Relaxed structures from a DFT study of N on O's site in amorphous In-Ga oxide (In:Ga = 1:1)

They can include metastable forms and reference structures, such as a clean host or a free molecule. Learned potentials proposed many of the starting structures, and made any amorphous part.

A periodic cell (Ga36In36NO107, charge +1), relaxed in r2SCAN:
180
Lattice="13.1439 0 0 0 13.1439 0 0 0 13.1439" pbc="T T T"
Ga 3.752 6.603 0.008
O 3.771 12.807 0.107
In 10.394 7.459 0.199
O 5.696 7.554 0.217
O 0.086 4.098 0.366
Ga 12.734 9.953 0.407
In 2.699 10.739 0.447
O 12.714 0.908 0.517
Ga 8.016 0.338 0.586
Ga 5.247 3.515 0.593
O 9.461 5.538 0.624
In 7.401 6.341 0.759
O 12.111 6.433 0.81
In 8.014 10.159 0.798
O 11.382 11.426 0.929
Ga 8.274 3.128 1.053
O 8.658 8.175 1.084
In 11.299 4.245 1.17
O 0.874 11.222 1.305
In 0.937 2.417 1.372
N 6.823 4.323 1.424
O 3.331 7.744 1.394
O 7.376 1.642 1.741
O 8.001 12.05 1.776
Ga 12.036 12.943 1.833
In 3.759 0.735 1.857
O 9.852 2.995 1.887
O 4.592 2.63 2.011
In 5.243 8.619 1.993
O 12.395 9.026 2.015
O 4.19 10.645 2.119
O 1.878 0.871 2.547
O 10.408 0.421 2.61
O 6.765 6.996 2.734
O 6.883 9.745 2.662
O 12.369 2.678 2.759
O 1.88 3.695 2.834
O 6.697 4.078 2.9
In 12.226 7.198 2.894
In 6.188 11.686 3.092
O 5.328 0.377 3.174
O 11.51 5.21 3.236
O 4.122 5.514 3.164
O 9.637 10.023 3.235
In 0.233 10.464 3.167
Ga 6.094 2.151 3.254
In 2.682 7.153 3.3
In 8.419 8.263 3.293
Ga 10.677 2.123 3.438
O 12.768 12.434 3.477
Ga 5.927 5.636 3.649
O 1.988 9.309 3.635
In 9.458 12.044 3.614
O 0.815 6.392 3.679
Ga 3.378 3.937 3.816
In 0.208 4.3 3.907
Ga 3.594 10.307 3.861
O 10.316 7.384 3.964
O 4.411 8.429 3.989
In 1.289 0.254 4.426
Ga 10.145 5.458 4.539
O 4.732 2.898 4.569
O 9.861 3.47 4.576
O 2.623 11.737 4.699
O 7.589 12.107 4.791
O 7.296 2.027 4.851
O 8.27 5.413 4.899
O 12.675 9.381 4.859
O 5.147 10.87 4.861
In 10.59 9.402 5.012
O 10.908 1.279 5.216
O 5.667 6.138 5.373
O 8.239 8.598 5.372
O 10.488 11.517 5.408
O 2.523 4.446 5.479
O 12.994 3.239 5.616
Ga 8.199 3.554 5.574
O 2.745 7.365 5.649
Ga 4.604 7.613 5.724
In 1.424 9.159 5.662
Ga 7.072 0.458 5.831
O 2.37 1.49 5.785
In 6.891 10.169 5.87
Ga 4.169 1.886 5.991
Ga 11.474 12.913 6.048
O 5.246 0.415 6.228
O 0.193 12.92 6.205
O 10.821 5.277 6.266
In 11.105 3.038 6.444
In 7.439 6.679 6.384
In 3.836 11.851 6.467
Ga 2.442 5.862 6.691
O 5.891 8.408 6.754
In 1.472 3.176 6.867
O 10.721 8.789 7.004
O 2.738 10.078 6.989
O 7.096 4.45 7.105
O 9.044 2.772 7.164
O 0.832 8.266 7.415
O 7.812 0.063 7.536
O 4.028 6.036 7.602
O 4.018 2.652 7.705
O 1.119 5.142 7.725
O 5.461 11.237 7.664
Ga 1.035 0.259 7.775
O 7.81 10.064 7.771
O 11.009 0.092 7.869
Ga 12.279 8.486 7.911
Ga 9.183 8.912 7.995
In 5.204 4.382 8.124
O 8.664 7.096 8.058
O 2.891 13.043 8.093
In 10.53 5.546 8.247
O 0.7 1.972 8.381
Ga 2.351 8.909 8.439
Ga 8.129 3.593 8.545
O 11.534 3.655 8.494
Ga 9.337 0.387 8.605
Ga 6.436 12.475 8.612
In 5.885 9.436 8.713
O 12.032 6.847 8.859
O 4.087 8.497 8.934
O 0.459 12.195 9.001
Ga 3.945 1.195 9.108
O 5.78 0.872 9.319
O 11.986 9.647 9.297
Ga 0.584 5.872 9.416
O 5.974 6.177 9.444
In 11.644 11.717 9.361
O 9.031 4.879 9.541
Ga 4.035 6.694 9.507
O 2.056 7.042 9.483
Ga 12.716 2.84 9.643
O 6.617 3.399 9.587
O 9.542 11.951 9.64
O 8.985 1.668 9.947
O 9.256 9.055 9.859
O 1.713 9.725 9.933
O 3.87 4.821 10.067
In 7.873 7.062 10.137
O 6.733 11.351 10.089
In 2.17 11.676 10.1
O 3.031 2.055 10.447
O 0.634 4.226 10.386
Ga 8.446 10.662 10.423
O 6.59 8.708 10.573
O 3.892 12.746 10.596
In 11.388 8.194 10.652
O 11.96 1.518 10.757
In 6.947 1.737 10.962
In 5.728 4.728 11.101
O 13.072 6.852 11.208
O 9.868 6.877 11.292
In 1.83 8.103 11.334
O 11.875 11.982 11.441
In 2.548 3.908 11.467
O 3.945 7.499 11.466
Ga 10.127 1.938 11.58
In 9.337 4.803 11.689
O 1.431 12.915 11.666
O 7.406 5.755 11.833
Ga 12.874 0.343 11.91
Ga 2.946 0.846 11.901
O 3.903 10.205 11.928
In 5.361 11.846 11.888
Ga 5.303 8.831 11.952
O 5.519 2.806 12.069
O 10.905 3.564 12.082
O 8.995 10.802 12.207
O 6.836 0.13 12.326
O 8.385 2.832 12.316
O 2.054 5.927 12.494
O 11.392 9.112 12.51
Ga 10.434 11.873 12.559
O 9.681 0.455 12.741
Ga 0.24 5.759 12.736
O 1.214 9.356 12.79
O 4.43 4.936 12.89
O 2.46 2.337 12.986
O 6.206 10.213 12.982

A periodic cell (Ga36In36NO107, charge +1), relaxed in HSE06:
180
Lattice="13.1439 0 0 0 13.1439 0 0 0 13.1439" pbc="T T T"
Ga 3.721 6.585 0.002
O 3.751 12.812 0.104
In 10.381 7.454 0.19
O 5.73 7.609 0.224
O 0.055 4.102 0.389
Ga 12.75 9.932 0.419
O 12.735 0.898 0.528
In 2.712 10.717 0.453
Ga 8.001 0.327 0.585
Ga 5.29 3.525 0.59
O 9.456 5.545 0.613
In 7.388 6.337 0.756
O 12.105 6.445 0.799
In 7.994 10.151 0.781
O 11.415 11.426 0.918
Ga 8.29 3.119 1.059
O 8.666 8.182 1.089
In 11.276 4.256 1.152
O 0.904 11.179 1.311
In 0.94 2.427 1.374
O 3.339 7.708 1.404
N 6.854 4.318 1.453
O 7.396 1.637 1.749
In 3.767 0.731 1.849
O 8.009 12.035 1.771
Ga 12.05 12.937 1.84
O 9.873 2.982 1.878
O 4.62 2.606 1.973
In 5.238 8.602 2.007
O 12.408 9.022 2.031
O 4.188 10.612 2.116
O 10.436 0.404 2.645
O 1.906 0.906 2.562
O 6.879 9.741 2.64
O 6.768 6.992 2.73
O 12.382 2.672 2.769
O 1.872 3.711 2.842
O 6.682 4.083 2.896
In 12.213 7.192 2.88
O 5.343 0.354 3.134
In 6.206 11.674 3.1
Ga 6.088 2.137 3.243
O 11.492 5.218 3.22
O 4.106 5.512 3.197
In 0.246 10.453 3.172
In 2.674 7.147 3.3
In 8.424 8.27 3.286
O 9.632 10.021 3.275
Ga 10.695 2.124 3.44
O 12.818 12.422 3.458
Ga 5.916 5.642 3.642
In 9.457 12.038 3.62
O 0.805 6.401 3.659
O 1.992 9.316 3.663
Ga 3.361 3.937 3.839
In 0.185 4.31 3.87
Ga 3.599 10.311 3.862
O 10.319 7.39 3.966
O 4.394 8.424 3.983
In 1.315 0.245 4.42
O 4.698 2.855 4.542
Ga 10.14 5.467 4.54
O 9.86 3.473 4.562
O 2.671 11.765 4.695
O 7.594 12.109 4.792
O 7.277 2.029 4.857
O 8.269 5.404 4.907
O 12.681 9.395 4.869
O 5.168 10.85 4.856
In 10.608 9.41 5.021
O 10.924 1.302 5.236
O 5.671 6.16 5.36
O 8.207 8.572 5.354
O 10.51 11.53 5.393
O 2.55 4.423 5.515
O 12.96 3.327 5.607
Ga 8.196 3.556 5.553
O 2.748 7.348 5.662
Ga 4.603 7.622 5.707
In 1.415 9.12 5.665
Ga 7.06 0.454 5.834
O 2.345 1.5 5.804
In 6.891 10.144 5.86
Ga 4.15 1.881 5.996
Ga 11.472 12.926 6.058
O 5.233 0.406 6.212
O 0.192 12.941 6.186
O 10.791 5.293 6.273
In 11.083 3.064 6.429
In 7.431 6.675 6.377
In 3.846 11.839 6.47
Ga 2.467 5.844 6.706
In 1.419 3.189 6.844
O 5.87 8.415 6.751
O 10.709 8.811 7.017
O 2.743 10.063 6.955
O 7.052 4.483 7.104
O 9.025 2.831 7.152
O 0.817 8.295 7.435
O 7.803 0.071 7.545
O 4.035 6.013 7.63
O 4.061 2.629 7.713
O 1.131 5.146 7.731
O 7.791 10.057 7.748
O 5.443 11.242 7.689
Ga 1.037 0.268 7.751
O 10.994 0.064 7.876
Ga 12.262 8.487 7.927
Ga 9.161 8.909 8.002
O 8.632 7.102 8.054
O 2.887 13.038 8.091
In 5.19 4.368 8.153
In 10.548 5.538 8.253
O 0.692 1.977 8.361
Ga 2.363 8.924 8.423
Ga 8.098 3.663 8.51
O 11.534 3.651 8.472
Ga 9.33 0.35 8.629
Ga 6.439 12.471 8.622
In 5.874 9.437 8.701
O 12.035 6.842 8.872
O 4.084 8.491 8.934
O 0.445 12.196 8.964
Ga 3.954 1.188 9.104
O 5.779 0.857 9.346
O 11.967 9.63 9.324
Ga 0.602 5.873 9.419
In 11.646 11.704 9.365
O 9.045 4.89 9.531
O 5.965 6.173 9.474
Ga 4.038 6.692 9.515
O 2.061 7.051 9.487
Ga 12.707 2.836 9.626
O 6.63 3.407 9.588
O 9.548 11.904 9.623
O 9.21 9.036 9.862
O 1.743 9.758 9.913
O 8.987 1.61 9.984
O 3.871 4.819 10.096
In 7.864 7.083 10.136
O 6.745 11.354 10.093
In 2.148 11.714 10.068
O 3.037 2.039 10.441
O 0.625 4.22 10.367
Ga 8.444 10.653 10.44
O 6.553 8.701 10.552
O 3.876 12.731 10.599
In 11.426 8.167 10.676
O 11.961 1.545 10.769
In 6.952 1.747 10.962
In 5.739 4.743 11.111
O 13.121 6.853 11.22
O 9.893 6.878 11.29
In 1.85 8.149 11.302
In 2.521 3.88 11.429
O 11.854 12.017 11.429
O 3.92 7.507 11.489
Ga 10.111 1.935 11.587
O 1.41 12.933 11.631
In 9.33 4.812 11.681
O 7.425 5.78 11.825
Ga 12.863 0.362 11.912
Ga 2.928 0.84 11.9
In 5.35 11.86 11.876
Ga 5.304 8.844 11.96
O 3.91 10.201 11.956
O 5.536 2.832 12.06
O 10.876 3.567 12.082
O 9.013 10.795 12.215
O 6.815 0.148 12.329
O 8.38 2.839 12.322
O 2.075 5.815 12.518
O 11.411 9.09 12.52
Ga 10.439 11.877 12.572
O 9.673 0.451 12.758
Ga 0.257 5.757 12.754
O 1.223 9.335 12.789
O 4.552 5 12.928
O 6.23 10.253 12.928
O 2.425 2.343 12.958

A periodic cell (Ga36In36NO107, net moment 1 μB), relaxed in r2SCAN:
180
Lattice="13.1439 0 0 0 13.1439 0 0 0 13.1439" pbc="T T T"
O 3.77 12.779 0.133
In 10.409 7.438 0.159
O 5.675 7.524 0.196
O 0.079 4.084 0.363
Ga 12.755 9.95 0.415
In 2.719 10.728 0.441
O 12.715 0.896 0.528
Ga 5.234 3.499 0.548
Ga 8.008 0.36 0.631
O 9.476 5.55 0.583
In 7.42 6.394 0.694
O 12.118 6.419 0.813
In 8.038 10.161 0.826
O 11.411 11.419 0.933
Ga 8.213 3.168 1.119
N 6.813 4.412 1.078
O 8.68 8.166 1.076
In 11.278 4.23 1.163
O 0.911 11.21 1.316
In 0.915 2.409 1.381
O 3.347 7.666 1.409
In 3.744 0.793 1.833
O 7.348 1.661 1.773
O 7.967 12.052 1.801
Ga 11.997 12.957 1.848
O 9.799 3.049 1.949
O 4.627 2.671 2.025
In 5.247 8.56 2.007
O 12.426 9.03 2.024
O 4.192 10.582 2.124
O 10.368 0.426 2.61
O 1.885 0.91 2.6
O 12.317 2.688 2.75
O 6.748 6.958 2.708
O 6.877 9.709 2.661
O 1.847 3.717 2.817
In 12.242 7.192 2.873
O 5.292 0.34 3.133
In 6.138 11.645 3.086
O 4.135 5.456 3.233
O 9.615 10.023 3.184
In 0.26 10.476 3.173
Ga 6.063 2.112 3.332
O 11.483 5.211 3.259
In 2.692 7.099 3.316
In 8.429 8.215 3.296
Ga 10.619 2.134 3.457
O 12.758 12.442 3.467
O 6.768 3.921 3.565
O 1.985 9.255 3.633
In 9.396 12.041 3.605
Ga 5.959 5.569 3.656
O 0.805 6.381 3.7
Ga 3.345 3.881 3.825
In 0.179 4.29 3.916
Ga 3.582 10.257 3.863
O 10.397 7.449 3.984
O 4.41 8.376 4
In 1.281 0.22 4.442
O 4.557 2.717 4.584
O 9.72 3.49 4.636
Ga 10.173 5.51 4.582
O 2.581 11.679 4.708
O 8.335 5.691 4.778
O 7.536 12.034 4.799
O 7.292 1.85 4.871
O 12.69 9.476 4.897
O 5.109 10.828 4.872
In 10.597 9.439 4.981
Ga 7.895 3.705 5.098
O 10.88 1.288 5.189
O 5.728 6.12 5.405
O 8.274 8.666 5.354
O 10.45 11.538 5.377
O 2.424 4.399 5.47
O 12.853 3.261 5.62
O 2.752 7.332 5.668
Ga 4.617 7.559 5.735
In 1.432 9.146 5.662
Ga 7.027 0.376 5.886
O 2.251 1.433 5.931
In 6.889 10.188 5.881
Ga 11.457 12.918 6.026
Ga 4.073 1.8 6.07
O 5.178 0.338 6.242
O 0.17 12.884 6.194
O 10.747 5.241 6.321
In 7.508 6.8 6.333
In 10.954 3.013 6.478
In 3.826 11.792 6.488
Ga 2.427 5.816 6.683
O 5.909 8.404 6.731
In 1.311 3.193 6.873
O 7.269 4.251 6.918
O 10.728 8.837 6.994
O 2.734 10.049 7.005
O 0.828 8.255 7.41
O 7.788 13.103 7.544
O 9.221 2.307 7.55
O 4.033 5.942 7.56
Ga 1.051 0.27 7.739
O 4.098 2.615 7.745
O 1.085 5.154 7.731
O 5.446 11.196 7.707
O 11.034 0.085 7.836
O 7.797 10.041 7.785
Ga 12.284 8.532 7.903
In 5.32 4.35 8.011
Ga 9.214 8.955 8.018
O 8.692 7.125 8.052
O 2.9 13.011 8.138
In 10.553 5.562 8.302
O 0.688 1.962 8.413
Ga 2.353 8.864 8.443
Ga 9.35 0.581 8.508
Ga 8.184 3.493 8.467
O 11.598 3.708 8.515
In 5.887 9.392 8.715
Ga 6.459 12.417 8.655
O 12.034 6.891 8.854
O 4.098 8.411 8.865
O 0.451 12.212 8.98
Ga 3.979 1.179 9.144
O 6.002 6.105 9.325
O 12.004 9.687 9.294
In 11.616 11.77 9.337
O 5.804 0.818 9.366
Ga 0.569 5.871 9.435
O 6.652 3.364 9.503
O 9.012 4.833 9.494
Ga 4.039 6.626 9.462
O 2.054 7.021 9.475
O 9.531 12.016 9.586
Ga 12.72 2.841 9.682
O 9.286 9.091 9.875
O 1.766 9.713 9.938
O 8.986 1.574 10.117
O 3.879 4.797 10.052
In 7.876 7.025 10.083
O 6.744 11.299 10.131
In 2.163 11.688 10.053
O 0.657 4.226 10.418
Ga 8.506 10.729 10.418
O 3.024 2.028 10.469
O 6.564 8.621 10.545
In 11.379 8.226 10.633
O 3.899 12.718 10.628
O 11.973 1.524 10.792
In 6.986 1.705 10.976
In 5.744 4.674 11.036
O 9.88 6.85 11.24
O 13.05 6.841 11.196
In 1.842 8.079 11.337
O 3.955 7.47 11.438
O 11.863 11.988 11.435
In 2.586 3.893 11.483
Ga 10.114 1.913 11.647
In 9.311 4.765 11.668
O 1.431 12.882 11.672
O 7.396 5.755 11.752
Ga 12.881 0.329 11.916
Ga 2.949 0.806 11.913
Ga 5.315 8.804 11.943
O 3.933 10.172 11.945
In 5.384 11.819 11.909
O 5.504 2.77 12.014
O 10.898 3.556 12.11
O 9.014 10.808 12.221
O 6.834 0.117 12.371
O 8.386 2.823 12.373
O 2.029 5.969 12.484
O 11.41 9.1 12.513
Ga 10.444 11.879 12.579
Ga 0.228 5.739 12.719
O 9.697 0.448 12.832
O 4.327 4.861 12.821
O 1.223 9.351 12.781
O 2.484 2.29 13.029
O 6.248 10.172 12.969
Ga 3.758 6.571 13.124

A periodic cell (Ga36In36NO107, net moment 1 μB), relaxed in HSE06:
180
Lattice="13.1439 0 0 0 13.1439 0 0 0 13.1439" pbc="T T T"
In 10.395 7.438 0.147
O 3.748 12.794 0.134
O 5.691 7.554 0.205
O 0.056 4.103 0.386
Ga 12.77 9.928 0.423
In 2.731 10.71 0.447
O 12.735 0.894 0.54
Ga 5.249 3.505 0.547
Ga 7.995 0.348 0.627
O 9.466 5.563 0.572
In 7.413 6.398 0.694
O 12.101 6.433 0.811
In 8.017 10.159 0.794
O 11.445 11.423 0.917
Ga 8.225 3.155 1.114
N 6.834 4.412 1.081
O 8.681 8.177 1.07
In 11.261 4.241 1.154
O 0.94 11.169 1.325
In 0.918 2.427 1.384
O 3.361 7.63 1.428
In 3.748 0.779 1.841
O 7.366 1.656 1.77
O 7.978 12.036 1.793
O 9.81 3.049 1.947
Ga 12.019 12.949 1.853
O 4.645 2.643 1.998
In 5.244 8.537 2.025
O 12.441 9.024 2.036
O 4.193 10.554 2.123
O 10.398 0.411 2.635
O 1.903 0.942 2.613
O 6.875 9.706 2.627
O 6.757 6.953 2.713
O 12.322 2.698 2.751
O 1.84 3.732 2.83
In 12.225 7.19 2.87
O 5.313 0.317 3.097
In 6.153 11.63 3.09
O 9.626 10.023 3.209
In 0.272 10.46 3.178
Ga 6.057 2.103 3.326
O 11.465 5.221 3.259
O 4.132 5.453 3.278
In 2.688 7.087 3.321
In 8.438 8.236 3.279
Ga 10.633 2.135 3.456
O 12.807 12.427 3.45
O 6.746 3.916 3.583
In 9.4 12.034 3.599
Ga 5.964 5.572 3.673
O 0.796 6.391 3.684
O 1.993 9.26 3.663
Ga 3.331 3.88 3.852
In 0.159 4.302 3.89
Ga 3.587 10.262 3.866
O 10.391 7.454 3.987
O 4.397 8.367 3.999
In 1.304 0.213 4.439
O 4.523 2.674 4.56
O 9.705 3.485 4.636
Ga 10.157 5.508 4.586
O 2.626 11.708 4.703
O 8.324 5.681 4.795
O 7.543 12.026 4.796
O 7.276 1.838 4.865
O 12.696 9.472 4.9
O 5.128 10.81 4.864
In 10.611 9.445 4.988
Ga 7.88 3.694 5.102
O 10.909 1.31 5.195
O 8.255 8.67 5.329
O 5.742 6.141 5.415
O 10.472 11.549 5.354
O 2.439 4.378 5.499
O 12.824 3.339 5.615
O 2.761 7.312 5.689
Ga 4.621 7.571 5.724
In 1.423 9.102 5.668
Ga 7.01 0.367 5.879
O 2.232 1.445 5.943
In 6.894 10.187 5.877
Ga 11.461 12.928 6.024
Ga 4.058 1.793 6.074
O 5.162 0.324 6.224
O 0.173 12.901 6.179
O 10.7 5.242 6.334
In 7.518 6.837 6.31
In 10.936 3.028 6.468
In 3.831 11.78 6.492
Ga 2.455 5.792 6.701
O 5.902 8.419 6.722
In 1.265 3.204 6.858
O 7.254 4.199 6.92
O 10.716 8.857 7.004
O 2.736 10.033 6.976
O 0.814 8.281 7.432
O 7.773 13.115 7.542
O 9.244 2.306 7.574
O 4.047 5.898 7.584
Ga 1.057 0.279 7.723
O 4.144 2.593 7.748
O 1.096 5.157 7.737
O 5.435 11.197 7.722
O 11.024 0.061 7.831
O 7.785 10.04 7.77
Ga 12.267 8.536 7.918
In 5.342 4.328 8.019
Ga 9.2 8.96 8.031
O 8.656 7.14 8.051
O 2.899 13.012 8.132
In 10.568 5.548 8.312
O 0.684 1.967 8.398
Ga 2.363 8.875 8.437
Ga 9.349 0.573 8.509
Ga 8.188 3.49 8.466
O 11.612 3.711 8.499
In 5.878 9.39 8.701
Ga 6.463 12.412 8.659
O 4.099 8.392 8.847
O 12.026 6.891 8.859
O 0.443 12.212 8.952
Ga 3.985 1.174 9.144
O 5.997 6.081 9.34
O 11.99 9.682 9.313
In 11.615 11.768 9.335
O 5.8 0.797 9.393
Ga 0.581 5.872 9.439
O 6.665 3.36 9.511
O 9.024 4.832 9.485
Ga 4.042 6.613 9.458
O 2.057 7.027 9.478
O 9.534 12.005 9.57
Ga 12.724 2.846 9.672
O 9.269 9.096 9.879
O 1.804 9.732 9.933
In 2.138 11.712 10.043
O 8.979 1.553 10.128
O 3.876 4.805 10.086
In 7.856 7.024 10.076
O 6.753 11.299 10.129
O 0.66 4.225 10.41
Ga 8.511 10.738 10.425
O 3.047 2.027 10.472
O 6.533 8.604 10.519
In 11.384 8.218 10.644
O 3.875 12.705 10.633
O 11.971 1.561 10.806
In 6.985 1.705 10.979
In 5.745 4.673 11.04
O 13.061 6.843 11.197
O 9.879 6.857 11.235
In 1.848 8.091 11.321
O 11.844 12.031 11.42
In 2.579 3.891 11.476
O 3.942 7.483 11.456
O 1.41 12.912 11.641
Ga 10.099 1.923 11.651
In 9.299 4.777 11.664
O 7.396 5.765 11.747
Ga 12.87 0.356 11.918
Ga 2.931 0.811 11.913
Ga 5.315 8.811 11.944
In 5.37 11.83 11.891
O 5.528 2.789 12.016
O 3.941 10.176 11.973
O 10.87 3.569 12.118
O 9.034 10.814 12.223
O 6.817 0.121 12.371
O 8.384 2.829 12.37
O 2.026 5.943 12.49
O 11.423 9.081 12.52
Ga 10.453 11.892 12.588
Ga 0.227 5.752 12.732
O 9.689 0.453 12.839
O 4.354 4.875 12.834
O 1.231 9.338 12.774
O 6.27 10.197 12.908
O 2.445 2.311 13.003
Ga 3.742 6.566 13.12

A periodic cell (Ga36In36NO107, charge -1), relaxed in r2SCAN:
180
Lattice="13.1439 0 0 0 13.1439 0 0 0 13.1439" pbc="T T T"
O 5.648 7.539 0.138
O 3.762 12.788 0.149
In 10.412 7.452 0.154
O 0.067 4.093 0.36
Ga 12.764 9.972 0.406
In 2.729 10.734 0.445
O 12.701 0.905 0.516
Ga 5.316 3.647 0.641
O 9.498 5.549 0.577
Ga 8.019 0.443 0.682
In 7.393 6.406 0.664
O 12.132 6.44 0.794
In 8.089 10.163 0.919
O 11.407 11.435 0.924
O 8.691 8.146 1.084
Ga 8.127 3.332 1.236
In 11.263 4.234 1.157
O 0.922 11.231 1.307
In 0.898 2.408 1.38
N 6.741 4.585 1.409
O 3.342 7.701 1.372
In 3.743 0.857 1.814
O 7.35 1.731 1.825
O 7.96 12.1 1.814
Ga 11.985 12.969 1.844
O 9.774 3.077 1.972
In 5.276 8.589 1.971
O 12.466 9.057 2.016
O 4.632 2.714 2.054
O 4.189 10.594 2.13
O 10.353 0.43 2.608
O 1.887 0.924 2.609
O 6.69 7.066 2.657
O 6.882 9.735 2.72
O 12.312 2.68 2.751
O 1.857 3.72 2.79
In 12.303 7.198 2.835
O 5.285 0.33 3.103
O 9.582 10.002 3.124
In 6.104 11.638 3.079
O 11.499 5.202 3.241
O 4.186 5.412 3.192
In 0.293 10.5 3.177
In 2.752 7.046 3.265
In 8.478 8.067 3.333
Ga 6.072 2.071 3.375
Ga 10.602 2.14 3.446
Ga 6.126 5.418 3.373
O 12.757 12.461 3.454
O 1.985 9.232 3.609
In 9.362 12.022 3.574
O 0.846 6.383 3.688
Ga 3.396 3.84 3.768
O 6.76 3.775 3.911
In 0.205 4.295 3.896
Ga 3.574 10.237 3.866
O 10.569 7.511 3.989
O 4.402 8.382 3.953
In 1.283 0.212 4.441
O 8.417 6.017 4.422
Ga 10.171 5.509 4.529
O 4.483 2.581 4.572
O 9.659 3.508 4.678
O 2.58 11.681 4.694
O 7.517 11.94 4.807
O 7.343 1.623 4.921
In 10.622 9.457 4.941
O 12.718 9.579 4.933
O 5.085 10.803 4.91
O 10.881 1.323 5.184
O 5.819 6.063 5.23
Ga 7.895 3.384 5.294
O 10.431 11.556 5.334
O 2.428 4.349 5.434
O 8.391 8.669 5.381
O 12.822 3.332 5.62
O 2.809 7.277 5.636
Ga 4.696 7.459 5.598
In 1.437 9.042 5.622
In 6.906 10.073 5.768
Ga 6.983 0.204 5.952
O 2.209 1.395 6.002
Ga 11.433 12.928 6.004
Ga 4.043 1.75 6.106
In 7.562 6.686 6.218
O 0.139 12.904 6.183
O 5.139 0.273 6.28
O 10.621 5.257 6.313
In 10.94 3.036 6.482
In 3.803 11.738 6.513
Ga 2.48 5.764 6.645
O 5.934 8.334 6.649
In 1.283 3.198 6.861
O 7.367 4.26 6.942
O 10.729 8.902 6.992
O 2.679 10.027 6.974
O 0.811 8.215 7.391
O 9.182 2.273 7.52
O 4.072 5.862 7.536
O 7.748 13.035 7.616
Ga 1.05 0.289 7.717
O 1.111 5.155 7.707
O 7.727 10.048 7.738
O 10.987 0.058 7.82
O 4.139 2.582 7.764
Ga 12.276 8.558 7.89
Ga 9.157 8.956 7.935
O 5.31 11.194 7.883
In 5.362 4.319 8.037
O 8.67 7.112 8.001
O 2.886 13.009 8.173
In 10.524 5.599 8.293
O 0.652 1.974 8.404
Ga 2.341 8.843 8.411
Ga 9.317 0.548 8.529
O 11.571 3.727 8.502
Ga 8.24 3.441 8.565
In 5.862 9.324 8.63
Ga 6.41 12.387 8.748
O 12.026 6.901 8.829
O 4.082 8.346 8.769
O 0.443 12.227 8.96
Ga 3.991 1.169 9.177
O 5.997 6.1 9.331
O 12.042 9.695 9.307
In 11.617 11.772 9.332
O 5.817 0.837 9.42
Ga 0.564 5.871 9.407
Ga 4.028 6.6 9.44
O 6.66 3.376 9.53
O 9.03 4.836 9.516
O 2.044 7.014 9.458
O 9.538 12.036 9.647
Ga 12.697 2.856 9.679
O 9.271 9.099 9.809
O 1.817 9.721 9.912
In 2.176 11.707 10.02
O 8.96 1.65 10.105
O 3.878 4.79 10.064
In 7.872 7.043 10.053
O 6.778 11.338 10.228
O 0.647 4.233 10.405
Ga 8.512 10.713 10.448
O 3.04 2.04 10.491
O 6.552 8.646 10.496
In 11.373 8.236 10.62
O 3.91 12.723 10.654
O 11.951 1.534 10.783
In 6.965 1.741 11.049
In 5.738 4.704 11.069
O 13.04 6.847 11.173
O 9.877 6.874 11.232
In 1.83 8.087 11.314
O 3.942 7.498 11.389
O 11.859 11.996 11.434
In 2.596 3.9 11.513
O 1.422 12.895 11.643
Ga 10.089 1.945 11.672
In 9.299 4.782 11.689
O 7.405 5.796 11.724
Ga 12.873 0.34 11.902
Ga 2.944 0.8 11.92
Ga 5.333 8.831 11.92
O 3.97 10.192 11.964
In 5.415 11.829 11.963
O 5.536 2.843 12.103
O 10.902 3.574 12.092
O 9.03 10.775 12.251
O 6.822 0.164 12.442
O 8.373 2.87 12.454
O 2.019 5.986 12.465
O 11.428 9.105 12.504
Ga 10.432 11.892 12.572
Ga 0.221 5.742 12.695
O 1.228 9.388 12.744
O 9.685 0.465 12.825
O 4.303 4.89 12.834
O 2.462 2.277 13.039
O 6.291 10.162 13.017
Ga 3.764 6.616 13.088
